Relaxed crystal structures

BaLaMnFeO6 (F-43m), relaxed in r2SCAN:
{"group": "F-43m", "cell": {"a": 7.817}, "sites": [["Ba", "4c", 0.25, 0.25, 0.25], ["La", "4d", 0.75, 0.75, 0.75], ["Fe", "4a", 0, 0, 0], ["Mn", "4b", 0.5, 0.5, 0.5], ["O", "24f", 0.2547, 0, 0]]}

BaLaMnFeO6 (P4/nmm), relaxed in r2SCAN:
{"group": "P4/nmm", "origin": 2, "cell": {"a": 5.541, "c": 7.776}, "sites": [["Ba", "2a", 0.75, 0.25, 0], ["La", "2b", 0.75, 0.25, 0.5], ["Mn", "2c", 0.25, 0.25, 0.2555], ["Fe", "2c", 0.25, 0.25, 0.7537], ["O", "8j", 0.495, 0.495, 0.2683], ["O", "2c", 0.25, 0.25, 0.0063], ["O", "2c", 0.25, 0.25, 0.4972]]}

BaAcMnFeO6 (F-43m), relaxed in r2SCAN:
{"group": "F-43m", "cell": {"a": 7.882}, "sites": [["Ba", "4c", 0.25, 0.25, 0.25], ["Ac", "4d", 0.75, 0.75, 0.75], ["Fe", "4a", 0, 0, 0], ["Mn", "4b", 0.5, 0.5, 0.5], ["O", "24f", 0.2548, 0, 0]]}

BaLaNiRuO6 (F-43m), relaxed in r2SCAN:
{"group": "F-43m", "cell": {"a": 7.919}, "sites": [["Ba", "4c", 0.25, 0.25, 0.25], ["La", "4d", 0.75, 0.75, 0.75], ["Ni", "4a", 0, 0, 0], ["Ru", "4b", 0.5, 0.5, 0.5], ["O", "24f", 0.2541, 0, 0]]}

BaLaMnFeO6 (I-4), relaxed in r2SCAN:
{"group": "I-4", "cell": {"a": 5.519, "c": 7.862}, "sites": [["Fe", "2a", 0, 0, 0], ["Mn", "2b", 0, 0, 0.5], ["Ba", "2c", 0, 0.5, 0.25], ["La", "2d", 0, 0.5, 0.75], ["O", "4e", 0, 0, 0.2549], ["O", "8g", 0.2301, 0.2796, 0.9895]]}
